Relaxed structures: Rh(001) on LaInO3(001) (orthorhombic perovskite structure)

The metal film is strained to fit the substrate, and the learned potential PET-MAD placed it. DFT then relaxed the substrate's upper half and the film's two nearest planes, with the rest of the film rigid.

The interface (24 In, 24 La, 72 O and 80 Rh atoms), relaxed in r2SCAN+rVV10:
200
Lattice="5.9343 0 0 0 24.6573 0 0 0 28.7347" pbc="T T F"
O 3.783 4.197 5.5
O 3.782 8.13 5.5
O 3.783 12.416 5.5
O 3.782 16.349 5.5
O 3.783 20.635 5.5
O 3.782 24.568 5.5
O 0.314 2.054 5.646
O 0.314 10.273 5.646
O 0.314 18.492 5.646
La 2.694 2.054 6.011
La 2.694 10.273 6.011
La 2.694 18.492 6.011
La 2.743 6.163 6.271
La 2.743 14.382 6.271
La 2.743 22.602 6.271
In 5.682 0.083 6.353
In 5.682 4.025 6.353
In 5.682 8.302 6.353
In 5.682 12.244 6.353
In 5.682 16.521 6.353
In 5.682 20.463 6.353
O 0.272 6.164 6.522
O 0.272 14.383 6.522
O 0.272 22.602 6.522
O 1.662 0.404 7.445
O 1.663 3.704 7.445
O 1.662 8.623 7.445
O 1.663 11.923 7.445
O 1.662 16.842 7.445
O 1.663 20.142 7.445
O 4.843 0.353 8.255
O 4.843 3.756 8.256
O 4.843 8.572 8.255
O 4.843 11.975 8.256
O 4.843 16.791 8.255
O 4.843 20.194 8.256
O 3.23 6.164 8.518
O 3.23 14.383 8.518
O 3.23 22.602 8.518
In 2.946 0.009 9.166
La 0.292 2.054 9.151
In 2.946 4.099 9.167
In 2.946 8.229 9.166
La 0.292 10.273 9.151
In 2.946 12.318 9.167
In 2.946 16.448 9.166
La 0.292 18.492 9.151
In 2.946 20.537 9.167
La 5.645 6.164 9.259
La 5.645 14.383 9.259
La 5.645 22.602 9.259
O 2.681 2.054 9.793
O 2.681 10.273 9.793
O 2.681 18.492 9.793
O 1.177 4.597 10.318
O 1.177 7.732 10.318
O 1.177 12.816 10.318
O 1.177 15.951 10.318
O 1.177 21.035 10.318
O 1.177 24.17 10.318
O 4.152 4.689 10.868
O 4.12 7.755 10.947
O 4.137 15.872 10.897
O 4.123 21.071 10.908
O 4.089 24.159 10.925
O 4.09 12.782 10.963
O 5.594 18.488 11.45
O 5.659 2.043 11.47
O 5.663 10.271 11.509
In 5.887 4.099 12.02
La 2.699 6.184 11.972
In 5.932 8.214 12.026
In 5.899 12.329 12.043
La 2.637 14.394 11.955
In 5.88 20.521 12.026
La 2.644 22.565 11.959
In 5.886 24.652 12.016
In 5.853 16.447 12.053
La 3.148 1.998 12.204
La 3.221 10.289 12.203
La 3.147 18.522 12.188
O 0.226 22.599 12.545
O 0.276 6.143 12.591
O 0.213 14.383 12.614
O 1.792 8.64 13.233
O 1.675 16.929 13.196
O 1.709 20.104 13.188
O 1.717 11.88 13.303
O 1.662 0.498 13.384
O 1.618 3.576 13.43
O 4.495 3.605 13.562
O 4.575 0.336 13.684
O 4.516 16.959 13.737
O 4.74 8.579 13.81
O 4.646 11.849 13.792
O 4.563 20.147 13.755
O 3.26 6.132 14.306
O 3.178 14.382 14.291
O 3.1 22.615 14.324
La 0.024 2.034 14.74
La 0.306 10.228 14.722
La 5.698 6.238 14.822
La 0.108 18.518 14.792
La 5.534 22.612 14.75
La 5.604 14.251 14.856
In 2.811 16.407 15.012
In 2.986 4.094 15.059
In 3.022 8.144 15.11
In 2.984 12.374 15.122
In 2.842 20.604 15.107
In 2.899 24.603 15.123
O 2.685 10.259 15.432
O 3.613 1.991 15.546
O 2.378 18.516 15.567
O 0.717 16.11 15.726
O 0.757 20.871 15.681
O 0.997 7.897 16
O 0.507 12.306 16.021
O 0.429 24.552 16.008
O 5.807 4.194 16.102
Rh 1.705 0.502 17.502
Rh 3.993 1.77 17.542
Rh 1.727 6.635 17.541
Rh 2.915 10.325 17.497
Rh 5.222 11.594 17.508
Rh 1.753 12.876 17.519
Rh 0.533 2.964 17.596
Rh 5.2 5.447 17.616
Rh 4.071 7.889 17.635
Rh 0.471 9.145 17.593
Rh 4.084 14.081 17.605
Rh 0.555 15.343 17.605
Rh 1.794 18.943 17.566
Rh 4.101 20.248 17.606
Rh 0.54 21.426 17.602
Rh 2.913 22.685 17.577
Rh 5.213 23.925 17.56
Rh 2.858 4.217 17.687
Rh 2.958 16.501 17.701
Rh 5.277 17.763 17.666
Rh 5.827 1.152 19.415
Rh 2.248 2.329 19.424
Rh 3.472 6.068 19.428
Rh 5.864 7.248 19.446
Rh 2.3 8.536 19.443
Rh 4.677 9.773 19.395
Rh 1.118 10.957 19.401
Rh 3.486 12.204 19.394
Rh 5.864 13.46 19.418
Rh 2.285 14.645 19.44
Rh 5.904 19.59 19.419
Rh 2.328 20.842 19.422
Rh 4.692 22.1 19.414
Rh 1.115 23.287 19.421
Rh 3.47 24.548 19.402
Rh 4.651 3.549 19.458
Rh 1.102 4.865 19.465
Rh 4.697 15.873 19.456
Rh 1.143 17.17 19.459
Rh 3.525 18.395 19.453
Rh 1.708 0.5 21.307
Rh 4.082 1.733 21.307
Rh 0.521 2.966 21.307
Rh 2.895 4.199 21.307
Rh 5.269 5.432 21.307
Rh 1.708 6.665 21.307
Rh 4.082 7.898 21.307
Rh 0.521 9.13 21.307
Rh 2.895 10.363 21.307
Rh 5.269 11.596 21.307
Rh 1.708 12.829 21.307
Rh 4.082 14.062 21.307
Rh 0.521 15.295 21.307
Rh 2.895 16.528 21.307
Rh 5.269 17.76 21.307
Rh 1.708 18.993 21.307
Rh 4.082 20.226 21.307
Rh 0.521 21.459 21.307
Rh 2.895 22.692 21.307
Rh 5.269 23.925 21.307
Rh 5.862 1.117 23.201
Rh 2.302 2.35 23.201
Rh 4.675 3.583 23.201
Rh 1.115 4.815 23.201
Rh 3.489 6.048 23.201
Rh 5.862 7.281 23.201
Rh 2.302 8.514 23.201
Rh 4.675 9.747 23.201
Rh 1.115 10.98 23.201
Rh 3.489 12.213 23.201
Rh 5.862 13.445 23.201
Rh 2.302 14.678 23.201
Rh 4.675 15.911 23.201
Rh 1.115 17.144 23.201
Rh 3.489 18.377 23.201
Rh 5.862 19.61 23.201
Rh 2.302 20.843 23.201
Rh 4.675 22.076 23.201
Rh 1.115 23.308 23.201
Rh 3.489 24.541 23.201

The substrate's slab alone (24 In, 24 La and 72 O atoms), relaxed in r2SCAN+rVV10:
120
Lattice="5.9343 0 0 0 24.6573 0 0 0 28.7347" pbc="T T F"
O 3.783 4.197 5.5
O 3.782 8.13 5.5
O 3.783 12.416 5.5
O 3.782 16.349 5.5
O 3.783 20.635 5.5
O 3.782 24.568 5.5
O 0.314 2.054 5.646
O 0.314 10.273 5.646
O 0.314 18.492 5.646
La 2.694 2.054 6.011
La 2.694 10.273 6.011
La 2.694 18.492 6.011
La 2.743 6.163 6.271
La 2.743 14.382 6.271
La 2.743 22.602 6.271
In 5.682 0.083 6.353
In 5.682 4.025 6.353
In 5.682 8.302 6.353
In 5.682 12.244 6.353
In 5.682 16.521 6.353
In 5.682 20.463 6.353
O 0.272 6.164 6.522
O 0.272 14.383 6.522
O 0.272 22.602 6.522
O 1.662 0.404 7.445
O 1.663 3.704 7.445
O 1.662 8.623 7.445
O 1.663 11.923 7.445
O 1.662 16.842 7.445
O 1.663 20.142 7.445
O 4.843 0.353 8.255
O 4.843 3.756 8.256
O 4.843 8.572 8.255
O 4.843 11.975 8.256
O 4.843 16.791 8.255
O 4.843 20.194 8.256
O 3.23 6.164 8.518
O 3.23 14.383 8.518
O 3.23 22.602 8.518
In 2.946 0.009 9.166
La 0.292 2.054 9.151
In 2.946 4.099 9.167
In 2.946 8.229 9.166
La 0.292 10.273 9.151
In 2.946 12.318 9.167
In 2.946 16.448 9.166
La 0.292 18.492 9.151
In 2.946 20.537 9.167
La 5.645 6.164 9.259
La 5.645 14.383 9.259
La 5.645 22.602 9.259
O 2.681 2.054 9.793
O 2.681 10.273 9.793
O 2.681 18.492 9.793
O 1.177 4.597 10.318
O 1.177 7.732 10.318
O 1.177 12.816 10.318
O 1.177 15.951 10.318
O 1.177 21.035 10.318
O 1.177 24.17 10.318
O 4.151 4.727 10.87
O 4.137 12.854 10.932
O 4.152 15.889 10.919
O 4.132 21.095 10.927
O 4.125 24.145 10.934
O 4.104 7.743 10.968
O 5.686 2.034 11.406
O 5.629 10.264 11.481
O 5.627 18.502 11.47
In 5.916 4.086 12.042
La 2.678 6.186 11.996
La 2.643 14.395 11.959
La 2.641 22.63 11.989
In 5.885 0.006 12.074
La 3.168 2.001 12.133
In 5.894 8.206 12.061
La 3.247 10.271 12.148
In 5.887 12.341 12.075
In 5.885 16.44 12.071
In 5.879 20.578 12.069
La 3.249 18.527 12.162
O 0.259 6.139 12.67
O 0.268 14.388 12.729
O 0.245 22.615 12.724
O 1.851 0.303 13.022
O 1.825 11.938 13.011
O 1.83 16.829 13.005
O 1.797 20.168 13.041
O 1.794 8.621 13.057
O 4.482 3.472 13.417
O 1.549 3.575 13.551
O 4.639 0.468 13.797
O 4.674 11.829 13.82
O 4.679 16.915 13.841
O 4.646 20.121 13.824
O 4.708 8.536 13.921
O 3.122 6.129 14.557
O 3.311 14.394 14.614
O 3.279 22.663 14.697
In 2.744 0.106 14.931
In 2.794 8.238 14.902
In 2.818 12.32 14.852
In 2.811 16.488 14.859
La 0.266 18.547 14.946
In 2.793 20.577 14.883
La 5.868 2.136 15.031
In 3.2 4.014 14.977
La 5.749 6.269 14.961
La 0.282 10.282 14.977
La 5.79 14.417 15.016
La 5.753 22.684 15.014
O 2.72 10.283 15.363
O 2.694 18.529 15.365
O 3.126 2.038 15.62
O 0.908 12.514 15.739
O 0.88 20.782 15.747
O 0.918 16.283 15.752
O 0.823 24.606 15.763
O 5.146 4.277 15.921
O 0.931 8.06 15.852

The substrate's slab alone (24 In, 24 La and 72 O atoms), relaxed in r2SCAN+rVV10:
120
Lattice="5.9343 0 0 0 24.6573 0 0 0 28.7347" pbc="T T F"
O 3.783 4.197 5.5
O 3.782 8.13 5.5
O 3.783 12.416 5.5
O 3.782 16.349 5.5
O 3.783 20.635 5.5
O 3.782 24.568 5.5
O 0.314 2.054 5.646
O 0.314 10.273 5.646
O 0.314 18.492 5.646
La 2.694 2.054 6.011
La 2.694 10.273 6.011
La 2.694 18.492 6.011
La 2.743 6.163 6.271
La 2.743 14.382 6.271
La 2.743 22.602 6.271
In 5.682 0.083 6.353
In 5.682 4.025 6.353
In 5.682 8.302 6.353
In 5.682 12.244 6.353
In 5.682 16.521 6.353
In 5.682 20.463 6.353
O 0.272 6.164 6.522
O 0.272 14.383 6.522
O 0.272 22.602 6.522
O 1.662 0.404 7.445
O 1.663 3.704 7.445
O 1.662 8.623 7.445
O 1.663 11.923 7.445
O 1.662 16.842 7.445
O 1.663 20.142 7.445
O 4.843 0.353 8.255
O 4.843 3.756 8.256
O 4.843 8.572 8.255
O 4.843 11.975 8.256
O 4.843 16.791 8.255
O 4.843 20.194 8.256
O 3.23 6.164 8.518
O 3.23 14.383 8.518
O 3.23 22.602 8.518
In 2.946 0.009 9.166
La 0.292 2.054 9.151
In 2.946 4.099 9.167
In 2.946 8.229 9.166
La 0.292 10.273 9.151
In 2.946 12.318 9.167
In 2.946 16.448 9.166
La 0.292 18.492 9.151
In 2.946 20.537 9.167
La 5.645 6.164 9.259
La 5.645 14.383 9.259
La 5.645 22.602 9.259
O 2.681 2.054 9.793
O 2.681 10.273 9.793
O 2.681 18.492 9.793
O 1.177 4.597 10.318
O 1.177 7.732 10.318
O 1.177 12.816 10.318
O 1.177 15.951 10.318
O 1.177 21.035 10.318
O 1.177 24.17 10.318
O 4.158 4.656 10.916
O 4.158 7.67 10.916
O 4.158 12.876 10.916
O 4.158 15.889 10.916
O 4.158 21.095 10.916
O 4.158 24.108 10.916
O 5.628 2.054 11.456
O 5.628 10.273 11.456
O 5.628 18.492 11.456
La 2.671 6.164 11.991
La 2.671 14.383 11.991
La 2.671 22.602 11.991
In 5.903 0.004 12.081
La 3.247 2.054 12.109
In 5.903 4.105 12.081
In 5.903 8.223 12.081
La 3.247 10.273 12.109
In 5.903 12.324 12.081
In 5.903 16.442 12.081
La 3.247 18.492 12.109
In 5.903 20.543 12.081
O 0.264 6.164 12.749
O 0.264 14.383 12.749
O 0.264 22.602 12.75
O 1.865 0.359 12.997
O 1.865 3.75 12.997
O 1.865 8.578 12.997
O 1.865 11.969 12.997
O 1.865 16.797 12.997
O 1.865 20.188 12.997
O 4.616 0.405 13.796
O 4.616 3.703 13.796
O 4.616 8.624 13.796
O 4.616 11.922 13.796
O 4.616 16.843 13.796
O 4.616 20.141 13.796
O 3.231 6.163 14.741
O 3.231 14.383 14.741
O 3.231 22.602 14.741
In 2.706 0.081 14.898
In 2.706 4.026 14.898
In 2.706 8.3 14.898
In 2.706 12.245 14.898
In 2.706 16.52 14.898
In 2.706 20.464 14.898
La 5.704 6.163 14.987
La 5.704 14.383 14.987
La 5.704 22.602 14.987
La 5.654 2.054 15.23
La 5.654 10.273 15.23
La 5.654 18.492 15.23
O 3.276 2.054 15.601
O 3.276 10.273 15.601
O 3.276 18.492 15.601
O 0.805 4.193 15.75
O 0.805 8.134 15.751
O 0.805 12.412 15.75
O 0.805 16.353 15.751
O 0.805 20.631 15.75
O 0.805 24.572 15.751

The strained film alone (80 Rh atoms), relaxed in r2SCAN+rVV10:
80
Lattice="5.9343 0 0 0 24.6573 0 0 0 28.7347" pbc="T T F"
Rh 1.824 0.112 18.112
Rh 4.198 1.345 18.112
Rh 0.637 2.578 18.112
Rh 3.011 3.811 18.112
Rh 5.385 5.044 18.112
Rh 1.824 6.277 18.112
Rh 4.198 7.51 18.112
Rh 0.637 8.742 18.112
Rh 3.011 9.975 18.112
Rh 5.385 11.208 18.112
Rh 1.824 12.441 18.112
Rh 4.198 13.674 18.112
Rh 0.637 14.907 18.112
Rh 3.011 16.14 18.112
Rh 5.385 17.373 18.112
Rh 1.824 18.605 18.112
Rh 4.198 19.838 18.112
Rh 0.637 21.071 18.112
Rh 3.011 22.304 18.112
Rh 5.385 23.537 18.112
Rh 0.039 0.728 19.916
Rh 2.413 1.96 19.916
Rh 4.787 3.193 19.916
Rh 1.226 4.426 19.916
Rh 3.6 5.659 19.916
Rh 0.039 6.892 19.916
Rh 2.413 8.125 19.916
Rh 4.787 9.358 19.916
Rh 1.226 10.59 19.916
Rh 3.6 11.823 19.916
Rh 0.039 13.056 19.916
Rh 2.413 14.289 19.916
Rh 4.787 15.522 19.916
Rh 1.226 16.755 19.916
Rh 3.6 17.988 19.916
Rh 0.039 19.221 19.916
Rh 2.413 20.453 19.916
Rh 4.787 21.686 19.916
Rh 1.226 22.919 19.916
Rh 3.6 24.152 19.916
Rh 1.82 0.111 21.794
Rh 4.193 1.344 21.794
Rh 0.633 2.577 21.794
Rh 3.007 3.809 21.794
Rh 5.38 5.042 21.794
Rh 1.82 6.275 21.794
Rh 4.193 7.508 21.794
Rh 0.633 8.741 21.794
Rh 3.007 9.974 21.794
Rh 5.38 11.207 21.794
Rh 1.82 12.44 21.794
Rh 4.193 13.672 21.794
Rh 0.633 14.905 21.794
Rh 3.007 16.138 21.794
Rh 5.38 17.371 21.794
Rh 1.82 18.604 21.794
Rh 4.193 19.837 21.794
Rh 0.633 21.07 21.794
Rh 3.007 22.302 21.794
Rh 5.38 23.535 21.794
Rh 0.039 0.727 23.688
Rh 2.413 1.96 23.688
Rh 4.787 3.193 23.688
Rh 1.226 4.426 23.688
Rh 3.6 5.659 23.688
Rh 0.039 6.892 23.688
Rh 2.413 8.125 23.688
Rh 4.787 9.357 23.688
Rh 1.226 10.59 23.688
Rh 3.6 11.823 23.688
Rh 0.039 13.056 23.688
Rh 2.413 14.289 23.688
Rh 4.787 15.522 23.688
Rh 1.226 16.755 23.688
Rh 3.6 17.987 23.688
Rh 0.039 19.22 23.688
Rh 2.413 20.453 23.688
Rh 4.787 21.686 23.688
Rh 1.226 22.919 23.688
Rh 3.6 24.152 23.688
